Relaxed structures from a DFT study of interstitial O in amorphous In-Zn oxide (In:Zn = 1:3)

They can include metastable forms and reference structures, such as a clean host or a free molecule. Learned potentials proposed many of the starting structures, and made any amorphous part.

A periodic cell (In18O82Zn54, charge -1, net moment 1 μB), relaxed in HSE06:
154
Lattice="12.4215 0 0 0 12.4215 0 0 0 12.4215" pbc="T T T"
O 5.754 5.245 0.06
Zn 1.238 7.887 0.083
Zn 7.367 4.105 0.249
O 10.384 6.551 0.231
O 3.129 7.305 0.202
Zn 4.814 11.008 0.185
In 9.468 1.377 0.314
O 0.872 9.871 0.474
O 5.871 0.257 0.614
Zn 10.704 4.453 0.554
In 3.756 5.311 0.621
Zn 1.129 2.663 0.702
O 0.39 4.498 0.685
O 5.592 9.034 0.72
O 10.536 12.006 0.748
O 0.816 0.854 1.115
In 4.674 1.999 1.071
O 2.987 3.462 1.222
In 2.157 11.778 1.432
O 10.932 2.578 1.494
O 7.668 6.912 1.525
O 8.181 10.643 1.492
O 8.786 4.271 1.65
Zn 10.95 7.558 1.714
O 0.485 7.258 1.782
O 3.716 10.503 1.822
O 5.917 3.372 2.047
In 4.038 8.393 2.035
In 7.202 8.873 2.028
Zn 11.629 0.731 2.056
Zn 7.088 12.239 2.076
O 8.503 1.136 2.24
Zn 6.185 5.722 2.151
O 3.397 0.887 2.267
Zn 9.953 10.919 2.349
In 0.748 5.387 2.514
O 4.326 6.247 2.497
Zn 0.598 9.294 2.513
O 11.021 9.312 2.565
Zn 7.944 2.919 2.838
Zn 8.82 5.851 2.817
O 2.376 4.264 3.202
Zn 2.251 2.188 3.344
O 2.338 8.517 3.286
O 1.152 11.143 3.272
Zn 11.082 3.064 3.395
O 10.478 6.565 3.374
O 5.679 8.659 3.597
O 10.76 12.254 3.592
O 8.338 8.833 3.749
Zn 4.342 0.137 3.83
Zn 5.105 3.001 3.775
O 7.173 5.765 3.94
O 6.28 12.119 3.87
O 0.441 1.838 3.992
O 12.193 4.527 4.139
Zn 2.659 10.255 4.138
Zn 9.257 0.861 4.232
Zn 3.657 5.555 4.239
O 6.907 2.59 4.45
In 10.197 8.505 4.472
Zn 0.149 12.343 4.474
O 3.739 1.854 4.567
O 9.596 2.794 4.582
Zn 5.951 10.319 4.639
In 7.158 7.62 5.006
Zn 1.697 7.81 4.99
Zn 11.41 6.086 5.087
O 12.197 8.076 5.101
O 4.139 11.05 5.056
O 4.775 4.351 5.208
Zn 6.729 4.414 5.219
Zn 6.601 0.959 5.437
Zn 0.469 3.12 5.487
O 2.723 6.407 5.738
O 9.199 7.055 5.832
O 8.415 0.392 5.978
O 1.988 9.509 5.99
O 10.319 9.932 6.021
O 7.107 9.673 6.127
Zn 3.831 2.917 6.193
In 12.359 9.814 6.379
O 0.265 11.914 6.359
O 2.007 3.506 6.598
O 5.846 6.939 6.628
In 9.306 2.991 6.683
O 11.389 2.604 6.808
Zn 3.528 10.407 6.756
O 5.333 1.657 6.884
O 7.455 4.008 6.937
O 11.933 5.84 6.911
In 8.771 10.95 6.886
Zn 3.884 7.339 7.075
Zn 1.585 5.516 7.275
Zn 11.532 0.737 7.389
In 9.812 6.587 7.725
O 4.558 9.106 7.826
Zn 6.718 5.61 7.852
In 6.577 8.606 7.904
Zn 11.69 4.211 8.01
In 6.599 2.53 8.321
O 9.81 4.54 8.266
O 3.224 11.556 8.329
Zn 1.288 11.734 8.278
O 10.22 11.951 8.295
Zn 4.404 0.661 8.365
Zn 1.68 2.614 8.359
O 2.458 6.948 8.443
O 0.297 9.853 8.44
O 7.849 7.068 8.553
O 0.57 1.067 8.677
O 8.64 2.18 8.655
O 7.934 10.075 8.72
O 0.926 4.35 8.901
O 3.393 2.151 9.128
O 5.808 4.313 9.173
Zn 1.016 8.2 9.19
O 10.595 7.634 9.303
O 6.121 0.716 9.386
Zn 3.987 10.068 9.475
Zn 11.271 10.725 9.463
Zn 9.312 0.585 9.674
Zn 6.892 11.346 9.818
Zn 9.105 8.749 9.874
Zn 4.207 3.65 10.149
O 5.327 7.282 10.121
In 9.358 3.625 10.198
O 2.512 9.102 10.298
In 3.274 7.073 10.428
Zn 12.358 1.2 10.584
Zn 6.334 5.691 10.605
O 0.212 11.654 10.649
O 5.431 10.414 10.687
O 10.475 1.729 10.828
Zn 11.131 6.611 10.84
O 0.711 6.93 10.832
Zn 2.975 1.317 10.94
In 0.889 4.62 10.944
O 11.101 4.574 10.964
O 3.059 5.011 10.987
O 10.334 9.988 10.985
O 8.168 5.213 11.068
O 8.187 12.185 11.073
O 1.33 2.469 11.178
Zn 1.796 10.653 11.189
Zn 6.52 1.157 11.336
Zn 6.067 8.62 11.326
O 4.712 2.268 11.474
O 8.01 8.613 11.484
O 7.972 2.509 11.724
O 3.053 11.999 11.819
Zn 8.747 10.541 12.019
Zn 8.509 6.828 12.187
Zn 11.678 10.799 12.2

A periodic cell (In18O81Zn54), relaxed in r2SCAN:
153
Lattice="12.4215 0 0 0 12.4215 0 0 0 12.4215" pbc="T T T"
O 5.547 4.763 0.137
O 10.322 6.761 0.136
Zn 1.299 8.002 0.141
In 9.599 1.426 0.349
Zn 7.587 4.165 0.331
Zn 4.862 11.235 0.28
O 3.109 7.203 0.382
Zn 10.69 4.709 0.534
O 0.997 10.009 0.46
O 5.954 0.459 0.682
Zn 0.64 2.672 0.705
O 0.326 4.644 0.724
In 5.164 2.502 0.77
O 5.454 9.223 0.811
O 10.726 12.066 0.794
In 3.374 5.12 1.003
O 3.236 3.012 1.269
O 7.492 6.835 1.371
O 11.169 2.469 1.496
O 8.21 10.668 1.525
In 2.07 11.621 1.463
O 1.201 1.045 1.607
O 9.065 4.353 1.641
Zn 10.894 7.807 1.564
O 0.432 7.519 1.779
In 7.223 8.859 1.969
In 4.141 8.206 2.123
Zn 7.167 12.339 2.099
Zn 11.813 0.65 2.167
O 6.379 3.435 2.182
Zn 6.202 5.516 2.161
O 3.928 11.144 2.189
O 8.647 1.165 2.279
Zn 9.974 11.039 2.364
In 0.362 5.635 2.643
O 4.45 6.157 2.609
O 10.949 9.409 2.591
Zn 8.855 6.041 2.747
Zn 2.194 2.465 2.938
Zn 0.536 9.196 2.907
Zn 8.197 2.98 3.022
O 2.191 4.72 2.956
O 10.711 6.491 3.177
O 2.532 8.576 3.344
Zn 11.19 2.96 3.42
O 1.181 11.069 3.38
O 8.479 8.271 3.539
O 5.775 8.656 3.603
Zn 4.445 12.361 3.619
Zn 5.255 2.79 3.652
O 10.847 12.247 3.688
O 7.276 5.631 3.944
O 6.406 12.055 3.881
O 3.706 1.68 3.987
O 0.518 1.891 4.024
Zn 2.779 10.296 4.246
Zn 9.306 0.818 4.285
O 12.095 4.463 4.293
Zn 3.491 5.423 4.257
Zn 0.297 0 4.531
O 9.616 2.791 4.547
In 10.297 8.439 4.458
O 6.96 2.481 4.56
Zn 6.02 10.296 4.689
O 12.413 8.319 4.804
In 7.116 7.489 4.939
O 4.697 4.139 5.006
Zn 1.86 7.78 5.048
Zn 6.626 4.343 5.229
Zn 11.104 5.826 5.178
O 4.274 11.072 5.189
Zn 6.596 0.841 5.489
Zn 0.508 3.122 5.521
O 9.472 6.824 5.757
Zn 3.781 2.645 5.91
O 2.779 6.352 5.857
O 8.457 0.345 6.005
O 7.289 9.527 6.009
O 2.124 9.463 6.079
O 10.382 9.76 6.101
In 0.047 9.822 6.357
O 0.322 11.914 6.387
O 2.1 3.357 6.532
O 5.891 6.873 6.641
In 9.269 2.992 6.685
O 5.209 1.562 6.814
O 11.363 2.601 6.809
O 7.403 4.005 6.949
O 12.002 5.912 6.943
Zn 3.626 10.407 6.857
In 8.881 10.918 6.897
Zn 3.953 7.299 7.18
Zn 1.598 5.574 7.339
Zn 11.543 0.739 7.369
In 9.927 6.628 7.769
In 6.675 8.588 7.835
O 4.665 9.078 7.908
Zn 11.714 4.206 7.988
Zn 6.779 5.593 7.972
In 6.519 2.508 8.268
Zn 1.724 2.587 8.289
O 9.832 4.554 8.258
Zn 1.309 11.733 8.339
O 10.275 11.927 8.31
O 3.232 11.502 8.439
Zn 4.359 0.649 8.451
O 7.944 7.078 8.526
O 0.359 9.841 8.454
O 0.576 1.079 8.642
O 2.546 6.928 8.551
O 8.603 2.187 8.662
O 7.978 10.066 8.698
O 0.966 4.331 8.87
O 3.311 2.097 9.222
O 5.758 4.309 9.172
Zn 1.15 8.24 9.213
O 6.173 0.64 9.261
O 10.632 7.764 9.318
Zn 11.304 10.661 9.467
Zn 9.332 0.598 9.642
Zn 4.069 10.026 9.555
Zn 6.913 11.306 9.773
Zn 9.091 8.782 9.908
Zn 4.142 3.642 10.153
In 9.35 3.643 10.189
O 5.328 7.194 10.363
O 2.602 9.082 10.406
Zn 12.35 1.201 10.49
In 3.264 6.976 10.61
O 0.255 11.665 10.623
O 10.5 1.75 10.798
Zn 6.144 5.494 10.811
Zn 11.213 6.742 10.827
O 5.467 10.498 10.779
In 0.859 4.614 10.946
O 0.779 6.995 10.872
O 11.079 4.679 10.953
O 10.349 10.014 11.035
O 8.21 12.184 11.043
Zn 2.963 1.393 11.138
O 2.99 4.91 11.15
O 8.088 5.222 11.082
Zn 1.878 10.713 11.118
Zn 6.648 1.108 11.239
O 4.87 2.146 11.229
O 1.223 2.438 11.296
Zn 5.976 8.675 11.414
O 7.941 8.716 11.51
O 8.048 2.52 11.772
Zn 8.738 10.57 12.033
O 3.066 12.024 11.954
Zn 8.438 6.888 12.065
Zn 11.732 10.783 12.192

A periodic cell (In18O82Zn54, charge -2), relaxed in r2SCAN:
154
Lattice="12.4215 0 0 0 12.4215 0 0 0 12.4215" pbc="T T T"
O 5.697 5.238 0.083
Zn 1.215 7.902 0.085
O 10.369 6.553 0.242
O 3.084 7.229 0.245
Zn 4.818 10.959 0.175
In 9.476 1.388 0.327
Zn 7.303 4.051 0.304
O 0.873 9.886 0.477
O 5.897 0.192 0.578
Zn 10.72 4.431 0.599
Zn 1.134 2.637 0.678
O 0.446 4.505 0.708
In 3.677 5.175 0.678
O 5.591 8.964 0.71
O 10.533 12.003 0.737
O 0.799 0.787 0.971
In 4.69 1.929 1.018
O 3 3.267 1.217
In 2.161 11.749 1.427
O 10.961 2.562 1.49
O 7.663 6.91 1.526
O 8.181 10.65 1.493
O 8.804 4.258 1.639
Zn 10.898 7.627 1.681
O 0.431 7.324 1.775
O 3.699 10.422 1.757
Zn 11.686 0.725 2.034
O 5.967 3.325 1.986
In 4.014 8.325 2.028
In 7.192 8.879 2.038
Zn 6.165 5.747 2.132
Zn 7.072 12.242 2.083
O 3.446 0.791 2.26
O 8.511 1.107 2.26
Zn 9.948 10.976 2.352
In 0.739 5.46 2.548
O 4.3 6.181 2.525
Zn 0.585 9.297 2.547
O 11.003 9.366 2.551
Zn 8.825 5.835 2.795
Zn 8.053 2.922 2.91
Zn 2.395 2.385 3.079
O 2.326 8.498 3.314
O 1.169 11.149 3.291
Zn 11.147 2.974 3.447
O 10.418 6.663 3.352
O 2.19 4.425 3.591
O 5.648 8.646 3.618
O 10.834 12.29 3.593
Zn 5.141 3.08 3.718
O 8.291 8.908 3.792
Zn 4.324 0.192 3.893
O 0.56 1.938 3.864
O 7.18 5.771 3.929
O 6.278 12.118 3.882
O 12.016 4.593 4.101
Zn 2.678 10.242 4.145
Zn 9.287 0.823 4.225
Zn 3.618 5.573 4.313
Zn 0.268 0.063 4.467
O 3.739 1.957 4.489
O 6.899 2.61 4.454
O 9.554 2.774 4.505
In 10.179 8.563 4.459
Zn 5.943 10.319 4.646
In 7.15 7.618 5.026
Zn 1.681 7.786 5.022
Zn 0.989 3.529 5.058
Zn 11.287 6.117 5.093
O 12.191 8.111 5.076
O 4.135 11.076 5.077
O 4.817 4.388 5.215
Zn 6.757 4.439 5.233
Zn 6.593 0.973 5.419
O 2.731 6.449 5.84
O 9.222 7.057 5.837
O 8.43 0.459 5.996
O 2.008 9.502 5.995
O 10.314 9.988 6.006
Zn 3.885 2.935 6.176
O 7.082 9.708 6.164
In 12.373 9.861 6.343
O 0.308 11.947 6.329
O 2.083 3.557 6.613
In 9.236 2.873 6.662
O 5.862 6.94 6.672
O 11.261 2.521 6.809
Zn 3.52 10.416 6.776
O 5.309 1.633 6.861
O 11.916 5.851 6.895
In 8.755 10.973 6.909
O 7.438 3.988 6.954
Zn 3.883 7.368 7.132
Zn 1.568 5.552 7.338
Zn 11.541 0.724 7.358
In 9.854 6.56 7.746
Zn 11.68 4.112 7.85
Zn 6.751 5.603 7.891
O 4.552 9.119 7.854
In 6.579 8.6 7.95
In 6.557 2.511 8.342
Zn 1.657 2.611 8.3
O 9.815 4.522 8.285
O 10.225 11.931 8.296
Zn 4.375 0.64 8.354
O 0.291 9.85 8.429
O 3.199 11.54 8.361
Zn 1.262 11.722 8.359
O 2.446 6.962 8.501
O 7.888 7.065 8.585
O 0.567 1.072 8.67
O 8.59 2.149 8.7
O 7.963 10.052 8.754
O 0.869 4.343 8.861
O 3.376 2.154 9.093
O 5.788 4.319 9.176
Zn 0.988 8.203 9.215
O 10.646 7.644 9.319
O 6.099 0.65 9.352
Zn 3.973 10.066 9.509
Zn 11.251 10.689 9.458
Zn 9.324 0.571 9.673
Zn 6.895 11.317 9.821
Zn 9.124 8.719 9.888
Zn 4.188 3.637 10.14
O 5.329 7.263 10.105
In 9.354 3.623 10.2
O 2.503 9.095 10.337
In 3.265 7.051 10.483
Zn 12.357 1.195 10.581
Zn 6.299 5.661 10.643
O 0.218 11.642 10.611
O 5.445 10.372 10.695
O 10.481 1.717 10.824
O 0.701 6.931 10.843
Zn 2.978 1.319 10.914
In 0.861 4.602 10.921
Zn 11.122 6.604 10.864
O 11.086 4.57 11.02
O 3.04 4.969 10.993
O 10.346 9.974 11.004
O 1.327 2.464 11.143
O 8.128 5.191 11.098
O 8.192 12.169 11.063
Zn 1.805 10.669 11.191
Zn 6.543 1.126 11.305
Zn 6.087 8.574 11.322
O 4.772 2.228 11.401
O 8.024 8.603 11.495
O 7.959 2.495 11.739
O 3.084 12.003 11.786
Zn 8.757 10.539 12.028
Zn 8.492 6.798 12.181
Zn 11.692 10.811 12.203

A periodic cell (In18O82Zn54, charge -2), relaxed in HSE06:
154
Lattice="12.4215 0 0 0 12.4215 0 0 0 12.4215" pbc="T T T"
O 5.706 5.232 0.136
Zn 1.211 7.881 0.095
O 10.379 6.554 0.249
Zn 4.808 10.956 0.156
In 9.488 1.4 0.336
Zn 7.299 4.025 0.34
O 3.078 7.208 0.252
O 0.851 9.868 0.472
O 5.895 0.175 0.569
Zn 10.722 4.437 0.592
Zn 1.16 2.639 0.655
O 0.453 4.502 0.694
In 3.688 5.167 0.685
O 5.595 8.953 0.726
O 10.54 12.019 0.736
O 0.82 0.803 0.999
In 4.683 1.899 1.005
O 3.015 3.265 1.219
In 2.163 11.754 1.422
O 10.949 2.576 1.501
O 7.685 6.943 1.535
O 8.191 10.648 1.49
O 8.799 4.265 1.661
Zn 10.91 7.601 1.718
O 3.672 10.403 1.71
O 0.439 7.298 1.792
Zn 11.685 0.743 2.024
O 5.985 3.227 1.965
In 4.008 8.334 2.022
In 7.197 8.898 2.042
Zn 6.165 5.841 2.135
Zn 7.083 12.249 2.072
O 3.454 0.776 2.253
O 8.53 1.1 2.261
Zn 9.966 10.979 2.346
In 0.761 5.435 2.525
O 4.292 6.196 2.52
Zn 0.586 9.309 2.531
O 11.006 9.36 2.57
Zn 8.816 5.839 2.809
Zn 8.049 2.903 2.905
Zn 2.406 2.363 3.078
O 2.328 8.506 3.311
O 1.174 11.161 3.279
O 10.399 6.672 3.389
Zn 11.148 2.987 3.466
O 2.202 4.427 3.574
O 5.657 8.65 3.604
O 10.842 12.304 3.59
Zn 5.161 3.075 3.704
O 8.293 8.912 3.792
Zn 4.335 0.188 3.888
O 0.567 1.946 3.872
O 7.167 5.793 3.932
O 6.28 12.127 3.875
O 12.037 4.612 4.082
Zn 9.303 0.831 4.245
Zn 2.659 10.248 4.151
Zn 3.615 5.583 4.314
Zn 0.263 0.063 4.463
O 3.755 1.952 4.477
O 6.913 2.624 4.464
O 9.566 2.776 4.538
In 10.17 8.566 4.473
Zn 5.951 10.324 4.63
Zn 1.013 3.537 5.04
In 7.155 7.631 5.018
Zn 1.681 7.813 5.025
Zn 11.324 6.13 5.092
O 12.182 8.115 5.1
O 4.137 11.064 5.061
O 4.816 4.387 5.187
Zn 6.751 4.449 5.231
Zn 6.61 0.982 5.416
O 2.723 6.463 5.838
O 9.197 7.096 5.864
O 8.424 0.427 5.994
O 1.992 9.526 5.997
O 10.313 9.993 6.006
O 7.087 9.709 6.149
Zn 3.891 2.941 6.155
O 0.295 11.94 6.329
In 12.359 9.859 6.352
O 2.086 3.562 6.611
In 9.238 2.914 6.682
O 5.869 6.94 6.657
Zn 3.541 10.399 6.762
O 5.32 1.649 6.863
O 11.237 2.526 6.851
O 11.906 5.852 6.902
In 8.758 10.97 6.904
O 7.439 4 6.955
Zn 3.894 7.346 7.141
Zn 1.567 5.549 7.344
Zn 11.53 0.724 7.368
In 9.831 6.564 7.748
O 4.569 9.104 7.847
Zn 11.667 4.129 7.869
Zn 6.738 5.609 7.9
In 6.593 8.606 7.91
Zn 4.386 0.647 8.349
In 6.559 2.519 8.338
Zn 1.654 2.612 8.3
O 9.799 4.541 8.3
O 3.218 11.534 8.338
Zn 1.283 11.727 8.289
O 10.212 11.934 8.301
O 0.292 9.847 8.424
O 2.459 6.949 8.513
O 7.865 7.076 8.583
O 0.575 1.058 8.661
O 8.58 2.176 8.706
O 7.949 10.058 8.727
O 0.866 4.338 8.867
O 3.372 2.146 9.088
O 5.788 4.308 9.184
Zn 1.014 8.208 9.212
O 6.107 0.664 9.344
O 10.612 7.629 9.321
Zn 3.97 10.047 9.494
Zn 11.259 10.702 9.457
Zn 9.311 0.587 9.675
Zn 6.881 11.314 9.81
Zn 9.105 8.724 9.882
Zn 4.18 3.623 10.141
In 9.345 3.631 10.212
O 5.304 7.229 10.155
O 2.507 9.085 10.34
In 3.255 7.035 10.499
Zn 12.348 1.19 10.562
O 0.208 11.64 10.622
Zn 6.286 5.634 10.676
O 5.438 10.36 10.684
O 10.473 1.724 10.828
O 0.703 6.92 10.842
Zn 2.969 1.31 10.904
In 0.861 4.598 10.918
Zn 11.127 6.6 10.862
O 11.086 4.565 11.013
O 3.038 4.96 11.008
O 10.333 9.978 10.991
O 8.178 12.157 11.044
O 1.318 2.463 11.128
O 8.123 5.179 11.116
Zn 1.789 10.656 11.199
Zn 6.551 1.122 11.306
Zn 6.078 8.569 11.33
O 4.76 2.213 11.402
O 8.016 8.595 11.489
O 7.973 2.486 11.752
O 3.065 11.998 11.781
Zn 8.743 10.534 12.017
Zn 8.502 6.796 12.19
Zn 11.675 10.809 12.191

A periodic cell (In18O81Zn54), relaxed in r2SCAN:
153
Lattice="12.4215 0 0 0 12.4215 0 0 0 12.4215" pbc="T T T"
Zn 4.931 11.154 0.007
Zn 1.311 7.956 0.142
O 5.616 5.114 0.223
O 10.364 6.598 0.204
In 9.482 1.355 0.253
Zn 7.244 3.943 0.353
O 3.12 7.157 0.39
O 6.12 0.199 0.476
Zn 10.675 4.458 0.55
O 1.038 9.996 0.48
Zn 1.007 2.659 0.726
O 0.395 4.55 0.742
O 10.563 11.989 0.705
O 5.369 9.3 0.812
In 3.54 5.017 0.962
O 0.825 0.81 1.097
In 4.665 1.663 1.078
O 2.991 2.942 1.329
O 10.986 2.564 1.433
O 7.639 6.989 1.45
In 2.079 11.698 1.418
Zn 10.89 7.767 1.548
O 8.199 10.673 1.499
O 8.806 4.284 1.634
O 0.439 7.497 1.785
O 6.062 3.018 1.916
Zn 11.633 0.716 2.028
In 7.206 8.944 2.014
Zn 6.271 5.731 2.076
In 4.12 8.131 2.094
O 3.937 12.28 2.062
Zn 7.128 12.293 2.103
O 8.613 1.111 2.256
Zn 9.946 11.002 2.354
O 10.962 9.393 2.531
In 0.397 5.609 2.598
O 4.482 6.132 2.627
Zn 8.888 5.923 2.725
Zn 0.541 9.238 2.832
Zn 8.075 2.906 2.9
O 2.248 4.79 3.046
Zn 2.197 2.778 3.194
O 10.657 6.516 3.205
O 2.549 8.663 3.305
O 1.249 11.117 3.311
Zn 11.121 2.993 3.351
Zn 5.216 3.027 3.628
O 5.718 8.695 3.591
O 10.851 12.264 3.605
O 8.417 8.621 3.701
Zn 4.383 0.157 3.918
O 0.532 1.933 3.895
O 7.26 5.718 3.888
O 6.361 12.115 3.9
Zn 9.322 0.828 4.25
O 3.67 1.92 4.181
O 12.077 4.463 4.231
Zn 3.559 5.534 4.306
Zn 2.696 10.322 4.33
Zn 0.284 0.04 4.418
In 10.303 8.448 4.44
O 6.945 2.607 4.476
O 9.617 2.775 4.553
Zn 6.012 10.344 4.688
O 12.419 8.411 4.759
In 7.137 7.563 4.959
Zn 1.82 7.817 5.024
O 4.764 4.283 5.098
Zn 6.709 4.441 5.228
Zn 11.088 5.818 5.155
O 4.227 11.097 5.178
Zn 6.66 0.963 5.439
Zn 0.474 3.112 5.493
O 9.449 6.831 5.75
O 2.777 6.434 5.852
O 8.477 0.381 5.982
Zn 3.822 2.806 6.01
O 2.103 9.487 6.087
O 7.21 9.62 6.077
O 10.369 9.75 6.117
O 0.319 11.96 6.275
In 0.025 9.888 6.353
O 2.061 3.451 6.537
In 9.306 2.988 6.676
O 5.927 6.9 6.651
O 5.265 1.612 6.803
O 11.41 2.613 6.803
O 7.437 4.035 6.948
O 12.002 5.906 6.9
Zn 3.603 10.424 6.871
In 8.87 10.934 6.884
Zn 3.959 7.313 7.184
Zn 11.614 0.74 7.348
Zn 1.618 5.545 7.312
In 9.939 6.631 7.759
In 6.672 8.619 7.885
O 4.646 9.078 7.866
Zn 11.73 4.22 8.003
Zn 6.806 5.614 7.979
In 6.554 2.54 8.27
Zn 1.755 2.62 8.317
O 9.85 4.558 8.258
O 10.32 11.926 8.269
Zn 4.398 0.648 8.389
O 0.369 9.835 8.447
O 7.963 7.106 8.547
O 3.248 11.518 8.451
Zn 1.309 11.711 8.502
O 0.625 1.085 8.65
O 8.628 2.187 8.625
O 2.549 6.901 8.552
O 8.025 10.075 8.715
O 0.973 4.35 8.887
O 3.415 2.143 9.166
O 5.803 4.312 9.227
Zn 1.127 8.195 9.21
O 6.162 0.695 9.31
O 10.666 7.699 9.349
Zn 4.055 9.978 9.523
Zn 11.286 10.639 9.456
Zn 9.384 0.609 9.591
Zn 6.991 11.368 9.779
Zn 9.116 8.741 9.922
In 9.335 3.659 10.194
Zn 4.228 3.614 10.256
O 5.33 7.243 10.309
O 2.601 9.042 10.391
Zn 12.362 1.218 10.531
In 3.278 6.948 10.609
O 5.54 10.412 10.638
O 0.292 11.651 10.578
O 10.508 1.751 10.776
Zn 6.227 5.6 10.794
Zn 11.201 6.656 10.867
O 0.785 6.955 10.887
Zn 2.963 1.338 10.983
In 0.88 4.596 10.966
O 11.098 4.612 10.973
O 10.412 9.954 11.036
O 8.301 12.203 11.014
O 8.097 5.203 11.111
Zn 1.873 10.648 11.13
Zn 6.579 1.211 11.235
O 1.304 2.446 11.204
O 3.038 4.888 11.183
Zn 6.045 8.652 11.425
O 4.763 2.161 11.478
O 7.99 8.679 11.538
O 8.009 2.526 11.681
O 3.133 11.958 11.848
Zn 8.817 10.591 12.025
Zn 8.489 6.826 12.113
Zn 11.771 10.821 12.193
